Relaxed crystal structures

La2Ga3Ge (P-6m2), relaxed in r2SCAN:
{"group": "P-6m2", "cell": {"a": 4.274, "c": 8.933}, "sites": [["La", "2g", 0, 0, 0.2494], ["Ga", "1c", "1/3", "2/3", 0], ["Ga", "1d", "1/3", "2/3", 0.5], ["Ga", "1e", "2/3", "1/3", 0], ["Ge", "1f", "2/3", "1/3", 0.5]]}

LaGa2Al2 (I4/mmm), relaxed in r2SCAN:
{"group": "I4/mmm", "cell": {"a": 4.265, "c": 11.143}, "sites": [["La", "2a", 0, 0, 0], ["Al", "4d", 0, 0.5, 0.25], ["Ga", "4e", 0, 0, 0.386]]}

LaCuAl3 (I4mm), relaxed in PBEsol:
{"group": "I4mm", "cell": {"a": 4.254, "c": 10.602}, "sites": [["La", "2a", 0, 0, 0], ["Cu", "2a", 0, 0, 0.6344], ["Al", "2a", 0, 0, 0.4078], ["Al", "4b", 0, 0.5, 0.2498]]}

LaNiAl3 (I4mm), relaxed in r2SCAN:
{"group": "I4mm", "cell": {"a": 4.283, "c": 10.493}, "sites": [["La", "2a", 0, 0, 0], ["Ni", "2a", 0, 0, 0.6378], ["Al", "2a", 0, 0, 0.4108], ["Al", "4b", 0, 0.5, 0.2456]]}

La2CuGaAl6 (P4mm), relaxed in r2SCAN:
{"group": "P4mm", "cell": {"a": 4.296, "c": 10.89}, "sites": [["La", "1a", 0, 0, 0], ["La", "1b", 0.5, 0.5, 0.4971], ["Cu", "1b", 0.5, 0.5, 0.1221], ["Al", "2c", 0.5, 0, 0.2387], ["Al", "1a", 0, 0, 0.3834], ["Ga", "1a", 0, 0, 0.6139], ["Al", "2c", 0.5, 0, 0.7515], ["Al", "1b", 0.5, 0.5, 0.8988]]}

La5Cu4GaAl15 (I4mm), relaxed in r2SCAN:
{"group": "I4mm", "cell": {"a": 4.295, "c": 53.614}, "sites": [["La", "2a", 0, 0, 0], ["La", "2a", 0, 0, 0.6018], ["La", "2a", 0, 0, 0.2003], ["La", "2a", 0, 0, 0.7995], ["La", "2a", 0, 0, 0.3988], ["Ga", "2a", 0, 0, 0.5243], ["Cu", "2a", 0, 0, 0.1273], ["Cu", "2a", 0, 0, 0.7269], ["Cu", "2a", 0, 0, 0.326], ["Cu", "2a", 0, 0, 0.9251], ["Al", "2a", 0, 0, 0.4775], ["Al", "2a", 0, 0, 0.0822], ["Al", "2a", 0, 0, 0.6817], ["Al", "2a", 0, 0, 0.2808], ["Al", "2a", 0, 0, 0.8798], ["Al", "4b", 0, 0.5, 0.052], ["Al", "4b", 0, 0.5, 0.1506], ["Al", "4b", 0, 0.5, 0.2497], ["Al", "4b", 0, 0.5, 0.3488], ["Al", "4b", 0, 0.5, 0.448]]}

LaCoAl4 (Pmma), relaxed in r2SCAN:
{"group": "Pmma", "cell": {"a": 7.667, "b": 4.038, "c": 7.01}, "sites": [["La", "2e", 0.25, 0, 0.3898], ["Co", "2e", 0.25, 0, 0.8208], ["Al", "2a", 0, 0, 0], ["Al", "2f", 0.25, 0.5, 0.0451], ["Al", "4j", 0.0719, 0.5, 0.7145]]}

La5Cu4GaAl15 (I4), relaxed in r2SCAN:
{"group": "I4", "cell": {"a": 9.588, "c": 10.746}, "sites": [["La", "2a", 0, 0, 0], ["La", "8c", 0.4009, 0.7988, -0.0025], ["Ga", "2a", 0, 0, 0.6233], ["Cu", "8c", 0.401, 0.8001, 0.629], ["Al", "2a", 0, 0, 0.3874], ["Al", "8c", 0.4003, 0.8006, 0.4039], ["Al", "4b", 0, 0.5, 0.2462], ["Al", "8c", 0.2038, 0.8984, 0.2443], ["Al", "8c", 0.6037, 0.7073, 0.2512]]}

La5Cu4AgAl15 (I4), no spin, relaxed in r2SCAN:
{"group": "I4", "cell": {"a": 9.632, "c": 10.725}, "sites": [["La", "2a", 0, 0, 0], ["La", "8c", 0.3997, 0.8008, 0.0024], ["Ag", "2a", 0, 0, 0.6393], ["Cu", "8c", 0.4028, 0.7997, 0.6359], ["Al", "2a", 0, 0, 0.4012], ["Al", "8c", 0.3997, 0.8011, 0.4092], ["Al", "4b", 0, 0.5, 0.2526], ["Al", "8c", 0.2003, 0.8985, 0.2511], ["Al", "8c", 0.6046, 0.7095, 0.257]]}

La5Cu4AgAl15 (I4mm), no spin, relaxed in r2SCAN:
{"group": "I4mm", "cell": {"a": 4.308, "c": 53.585}, "sites": [["La", "2a", 0, 0, 0], ["La", "2a", 0, 0, 0.6042], ["La", "2a", 0, 0, 0.2029], ["La", "2a", 0, 0, 0.8018], ["La", "2a", 0, 0, 0.4006], ["Ag", "2a", 0, 0, 0.5283], ["Cu", "2a", 0, 0, 0.131], ["Cu", "2a", 0, 0, 0.73], ["Cu", "2a", 0, 0, 0.3288], ["Cu", "2a", 0, 0, 0.9276], ["Al", "2a", 0, 0, 0.4805], ["Al", "2a", 0, 0, 0.0857], ["Al", "2a", 0, 0, 0.6847], ["Al", "2a", 0, 0, 0.2835], ["Al", "2a", 0, 0, 0.8823], ["Al", "4b", 0, 0.5, 0.055], ["Al", "4b", 0, 0.5, 0.1537], ["Al", "4b", 0, 0.5, 0.2525], ["Al", "4b", 0, 0.5, 0.3512], ["Al", "4b", 0, 0.5, 0.4501]]}

La2NiAl7 (I41md), relaxed in r2SCAN:
{"group": "I4_1md", "cell": {"a": 6.136, "c": 21.407}, "sites": [["La", "4a", 0, 0, -0.0032], ["La", "4a", 0, 0, 0.5], ["Ni", "4a", 0, 0, 0.3157], ["Al", "4a", 0, 0, 0.2056], ["Al", "4a", 0, 0, 0.8132], ["Al", "4a", 0, 0, 0.6931], ["Al", "16c", 0.2276, 0.2406, 0.3737]]}

La2NiCuAl6 (I41md), relaxed in r2SCAN:
{"group": "I4_1md", "cell": {"a": 6.067, "c": 21.129}, "sites": [["La", "4a", 0, 0, -0.0032], ["La", "4a", 0, 0, 0.4981], ["Ni", "4a", 0, 0, 0.3161], ["Al", "4a", 0, 0, 0.2039], ["Cu", "4a", 0, 0, 0.8156], ["Al", "4a", 0, 0, 0.6997], ["Al", "16c", 0.2422, 0.2464, 0.3713]]}

La6Cu5GaAl18 (P4mm), relaxed in r2SCAN:
{"group": "P4mm", "cell": {"a": 4.296, "c": 32.112}, "sites": [["La", "1a", 0, 0, 0], ["La", "1b", 0.5, 0.5, 0.17], ["La", "1a", 0, 0, 0.3343], ["La", "1b", 0.5, 0.5, 0.4996], ["La", "1a", 0, 0, 0.6652], ["La", "1b", 0.5, 0.5, 0.831], ["Ga", "1b", 0.5, 0.5, 0.0406], ["Cu", "1a", 0, 0, 0.2124], ["Cu", "1b", 0.5, 0.5, 0.3786], ["Cu", "1a", 0, 0, 0.5441], ["Cu", "1b", 0.5, 0.5, 0.7096], ["Cu", "1a", 0, 0, 0.8752], ["Al", "1b", 0.5, 0.5, 0.9624], ["Al", "1a", 0, 0, 0.1371], ["Al", "1b", 0.5, 0.5, 0.303], ["Al", "1a", 0, 0, 0.4685], ["Al", "1b", 0.5, 0.5, 0.6339], ["Al", "1a", 0, 0, 0.7993], ["Al", "2c", 0.5, 0, 0.0868], ["Al", "2c", 0.5, 0, 0.2513], ["Al", "2c", 0.5, 0, 0.4167], ["Al", "2c", 0.5, 0, 0.5822], ["Al", "2c", 0.5, 0, 0.7477], ["Al", "2c", 0.5, 0, 0.9133]]}

La5Cu4GaAl15 (P1), relaxed in r2SCAN:
{"group": "P1", "cell": {"a": 9.592, "b": 9.6, "c": 8.664, "alpha": 56.27, "beta": 56.32, "gamma": 89.91}, "sites": [["La", "1a", 0, 0, 0], ["La", "1a", 0.4019, 0.7984, -0.0015], ["La", "1a", 0.2012, 0.3996, -0.0017], ["La", "1a", 0.6021, 0.2016, -0.0021], ["La", "1a", 0.8011, 0.5978, -0.0021], ["Al", "1a", 0.3743, 0.3721, 0.2529], ["Al", "1a", 0.6132, 0.6115, 0.7743], ["Cu", "1a", 0.773, 0.1684, 0.2597], ["Cu", "1a", 0.5695, 0.7702, 0.261], ["Cu", "1a", 0.9685, 0.5681, 0.2612], ["Cu", "1a", 0.1697, 0.9655, 0.2608], ["Ga", "1a", 0.9971, 0.3963, 0.808], ["Al", "1a", 0.7944, 0.9939, 0.8107], ["Al", "1a", 0.1945, 0.7925, 0.811], ["Al", "1a", 0.3966, 0.1934, 0.8106], ["Al", "1a", 0.7529, 0.251, 0.4952], ["Al", "1a", 0.2521, 0.7505, 0.496], ["Al", "1a", 0.9591, 0.6504, 0.4913], ["Al", "1a", 0.8569, 0.9568, 0.4916], ["Al", "1a", 0.5512, 0.8549, 0.491], ["Al", "1a", 0.6533, 0.5499, 0.4906], ["Al", "1a", 0.3506, 0.4548, 0.5081], ["Al", "1a", 0.0371, 0.3505, 0.5089], ["Al", "1a", 0.142, 0.0348, 0.5068], ["Al", "1a", 0.4569, 0.1397, 0.5078]]}
